Relaxed structures from a DFT study of InSb (F-43m); in tension along [110]

They can include metastable forms, forms that only their symmetry keeps from distorting, and reference structures, such as a clean host or a free molecule. Many lattices were held, and may come from another functional.

The crystal (InSb), relaxed in r2SCAN with its tensile strain held at 1% and its other strains free:
{"group": "Imm2", "cell": {"a": 4.635, "b": 4.684, "c": 6.527}, "sites": [["In", "2a", 0, 0, 0.9991], ["Sb", "2b", 0, 0.5, 0.7509]]}

The crystal (InSb), relaxed in r2SCAN with its tensile strain held at 2.5% and its other strains free:
{"group": "Imm2", "cell": {"a": 4.636, "b": 4.753, "c": 6.472}, "sites": [["In", "2a", 0, 0, 0.998], ["Sb", "2b", 0, 0.5, 0.752]]}

The crystal (InSb), relaxed in r2SCAN with its tensile strain held at 5% and its other strains free:
{"group": "Imm2", "cell": {"a": 4.634, "b": 4.869, "c": 6.382}, "sites": [["In", "2a", 0, 0, 0.996], ["Sb", "2b", 0, 0.5, 0.754]]}

The crystal (InSb), relaxed in r2SCAN with its tensile strain held at 7.5% and its other strains free:
{"group": "Imm2", "cell": {"a": 4.639, "b": 4.985, "c": 6.288}, "sites": [["In", "2a", 0, 0, 0.9943], ["Sb", "2b", 0, 0.5, 0.7557]]}

The crystal (InSb), relaxed in r2SCAN with its tensile strain held at 10% and its other strains free:
{"group": "Imm2", "cell": {"a": 4.639, "b": 5.101, "c": 6.193}, "sites": [["In", "2a", 0, 0, 0.9923], ["Sb", "2b", 0, 0.5, 0.7577]]}

The crystal (InSb), relaxed in r2SCAN with its tensile strain held at 12.5% and its other strains free:
{"group": "Imm2", "cell": {"a": 4.643, "b": 5.217, "c": 6.086}, "sites": [["In", "2a", 0, 0, 0.9903], ["Sb", "2b", 0, 0.5, 0.7597]]}

The crystal (InSb), relaxed in r2SCAN with its tensile strain held at 15% and its other strains free:
{"group": "Imm2", "cell": {"a": 4.648, "b": 5.333, "c": 5.976}, "sites": [["In", "2a", 0, 0, 0.9882], ["Sb", "2b", 0, 0.5, 0.7618]]}

The crystal (InSb), relaxed in r2SCAN with its tensile strain held at 17.5% and its other strains free:
{"group": "Imm2", "cell": {"a": 4.656, "b": 5.449, "c": 5.853}, "sites": [["In", "2a", 0, 0, 0.9861], ["Sb", "2b", 0, 0.5, 0.7639]]}

The crystal (InSb), relaxed in r2SCAN with its tensile strain held at 20% and its other strains free:
{"group": "Imm2", "cell": {"a": 4.665, "b": 5.565, "c": 5.715}, "sites": [["In", "2a", 0, 0, 0.9835], ["Sb", "2b", 0, 0.5, 0.7665]]}

The crystal (InSb), relaxed in r2SCAN with its tensile strain held at 25% and its other strains free:
{"group": "Imm2", "cell": {"a": 4.669, "b": 5.797, "c": 5.268}, "sites": [["In", "2a", 0, 0, 0.972], ["Sb", "2b", 0, 0.5, 0.778]]}

The crystal (InSb), relaxed in r2SCAN with its tensile strain held at 23.75% and its other strains free:
{"group": "Imm2", "cell": {"a": 4.673, "b": 5.739, "c": 5.428}, "sites": [["In", "2a", 0, 0, 0.9769], ["Sb", "2b", 0, 0.5, 0.7731]]}

The crystal (InSb), relaxed in r2SCAN with its tensile strain held at 22.5% and its other strains free:
{"group": "Imm2", "cell": {"a": 4.671, "b": 5.681, "c": 5.527}, "sites": [["In", "2a", 0, 0, 0.9794], ["Sb", "2b", 0, 0.5, 0.7706]]}

The crystal (InSb), relaxed in PBEsol with its tensile strain held at 1% and its other strains free:
{"group": "Imm2", "cell": {"a": 4.606, "b": 4.655, "c": 6.484}, "sites": [["In", "2b", 0, 0.5, 0.9991], ["Sb", "2a", 0, 0, 0.7509]]}

The crystal (InSb), relaxed in PBEsol with its tensile strain held at 2.5% and its other strains free:
{"group": "Imm2", "cell": {"a": 4.608, "b": 4.724, "c": 6.428}, "sites": [["In", "2a", 0, 0, 0.998], ["Sb", "2b", 0, 0.5, 0.752]]}

The crystal (InSb), relaxed in PBEsol with its tensile strain held at 5% and its other strains free:
{"group": "Imm2", "cell": {"a": 4.606, "b": 4.839, "c": 6.335}, "sites": [["In", "2a", 0, 0, 0.9958], ["Sb", "2b", 0, 0.5, 0.7542]]}

The crystal (InSb), relaxed in PBEsol with its tensile strain held at 7.5% and its other strains free:
{"group": "Imm2", "cell": {"a": 4.607, "b": 4.954, "c": 6.238}, "sites": [["In", "2a", 0, 0, 0.9937], ["Sb", "2b", 0, 0.5, 0.7563]]}

The crystal (InSb), relaxed in PBEsol with its tensile strain held at 10% and its other strains free:
{"group": "Imm2", "cell": {"a": 4.606, "b": 5.07, "c": 6.135}, "sites": [["In", "2a", 0, 0, 0.9914], ["Sb", "2b", 0, 0.5, 0.7586]]}

The crystal (InSb), relaxed in PBEsol with its tensile strain held at 12.5% and its other strains free:
{"group": "Imm2", "cell": {"a": 4.613, "b": 5.185, "c": 6.021}, "sites": [["In", "2a", 0, 0, 0.9893], ["Sb", "2b", 0, 0.5, 0.7607]]}

The crystal (InSb), relaxed in PBEsol with its tensile strain held at 15% and its other strains free:
{"group": "Imm2", "cell": {"a": 4.62, "b": 5.3, "c": 5.894}, "sites": [["In", "2a", 0, 0, 0.9869], ["Sb", "2b", 0, 0.5, 0.7631]]}

The crystal (InSb), relaxed in PBEsol with its tensile strain held at 20% and its other strains free:
{"group": "Imm2", "cell": {"a": 4.637, "b": 5.53, "c": 5.45}, "sites": [["In", "2a", 0, 0, 0.9769], ["Sb", "2b", 0, 0.5, 0.7731]]}

The crystal (InSb), relaxed in PBEsol with its tensile strain held at 17.5% and its other strains free:
{"group": "Imm2", "cell": {"a": 4.629, "b": 5.415, "c": 5.711}, "sites": [["In", "2a", 0, 0, 0.983], ["Sb", "2b", 0, 0.5, 0.767]]}

The crystal (InSb), relaxed in PBEsol with its tensile strain held at 19.38% and its other strains free:
{"group": "Imm2", "cell": {"a": 4.637, "b": 5.502, "c": 5.531}, "sites": [["In", "2a", 0, 0, 0.9792], ["Sb", "2b", 0, 0.5, 0.7708]]}

The crystal (InSb), relaxed in PBEsol with its tensile strain held at 18.14% and its other strains free:
{"group": "Imm2", "cell": {"a": 4.632, "b": 5.445, "c": 5.653}, "sites": [["In", "2a", 0, 0, 0.9819], ["Sb", "2b", 0, 0.5, 0.7681]]}

The crystal (InSb), relaxed in PBEsol with its tensile strain held at 18.75% and its other strains free:
{"group": "Imm2", "cell": {"a": 4.633, "b": 5.473, "c": 5.602}, "sites": [["In", "2a", 0, 0, 0.9807], ["Sb", "2b", 0, 0.5, 0.7693]]}

The crystal (InSb), relaxed in RPBE with its tensile strain held at 1% and its other strains free:
{"group": "Imm2", "cell": {"a": 4.749, "b": 4.797, "c": 6.685}, "sites": [["In", "2a", 0, 0, 0.9993], ["Sb", "2b", 0, 0.5, 0.7507]]}

The crystal (InSb), relaxed in RPBE with its tensile strain held at 2.5% and its other strains free:
{"group": "Imm2", "cell": {"a": 4.75, "b": 4.868, "c": 6.633}, "sites": [["In", "2a", 0, 0, 0.9983], ["Sb", "2b", 0, 0.5, 0.7517]]}

The crystal (InSb), relaxed in RPBE with its tensile strain held at 5% and its other strains free:
{"group": "Imm2", "cell": {"a": 4.748, "b": 4.987, "c": 6.556}, "sites": [["In", "2a", 0, 0, 0.9965], ["Sb", "2b", 0, 0.5, 0.7535]]}

The crystal (InSb), relaxed in RPBE with its tensile strain held at 7.5% and its other strains free:
{"group": "Imm2", "cell": {"a": 4.748, "b": 5.105, "c": 6.473}, "sites": [["In", "2a", 0, 0, 0.9948], ["Sb", "2b", 0, 0.5, 0.7552]]}

The crystal (InSb), relaxed in RPBE with its tensile strain held at 10% and its other strains free:
{"group": "Imm2", "cell": {"a": 4.749, "b": 5.224, "c": 6.385}, "sites": [["In", "2a", 0, 0, 0.9932], ["Sb", "2b", 0, 0.5, 0.7568]]}

The crystal (InSb), relaxed in RPBE with its tensile strain held at 12.5% and its other strains free:
{"group": "Imm2", "cell": {"a": 4.752, "b": 5.343, "c": 6.294}, "sites": [["In", "2b", 0, 0.5, 0.9915], ["Sb", "2a", 0, 0, 0.7585]]}

The crystal (InSb), relaxed in RPBE with its tensile strain held at 15% and its other strains free:
{"group": "Imm2", "cell": {"a": 4.758, "b": 5.461, "c": 6.198}, "sites": [["In", "2b", 0, 0.5, 0.9899], ["Sb", "2a", 0, 0, 0.7601]]}

The crystal (InSb), relaxed in RPBE with its tensile strain held at 17.5% and its other strains free:
{"group": "Imm2", "cell": {"a": 4.765, "b": 5.58, "c": 6.097}, "sites": [["In", "2a", 0, 0, 0.9883], ["Sb", "2b", 0, 0.5, 0.7617]]}

The crystal (InSb), relaxed in RPBE with its tensile strain held at 20% and its other strains free:
{"group": "Imm2", "cell": {"a": 4.771, "b": 5.699, "c": 5.986}, "sites": [["In", "2a", 0, 0, 0.9865], ["Sb", "2b", 0, 0.5, 0.7635]]}

The crystal (InSb), relaxed in RPBE with its tensile strain held at 22.5% and its other strains free:
{"group": "Imm2", "cell": {"a": 4.778, "b": 5.818, "c": 5.86}, "sites": [["In", "2a", 0, 0, 0.9846], ["Sb", "2b", 0, 0.5, 0.7654]]}

The crystal (InSb), relaxed in RPBE with its tensile strain held at 27.5% and its other strains free:
{"group": "Imm2", "cell": {"a": 4.781, "b": 6.055, "c": 5.472}, "sites": [["In", "2a", 0, 0, 0.9756], ["Sb", "2b", 0, 0.5, 0.7744]]}

The crystal (InSb), relaxed in RPBE with its tensile strain held at 25% and its other strains free:
{"group": "Imm2", "cell": {"a": 4.782, "b": 5.936, "c": 5.697}, "sites": [["In", "2a", 0, 0, 0.9811], ["Sb", "2b", 0, 0.5, 0.7689]]}
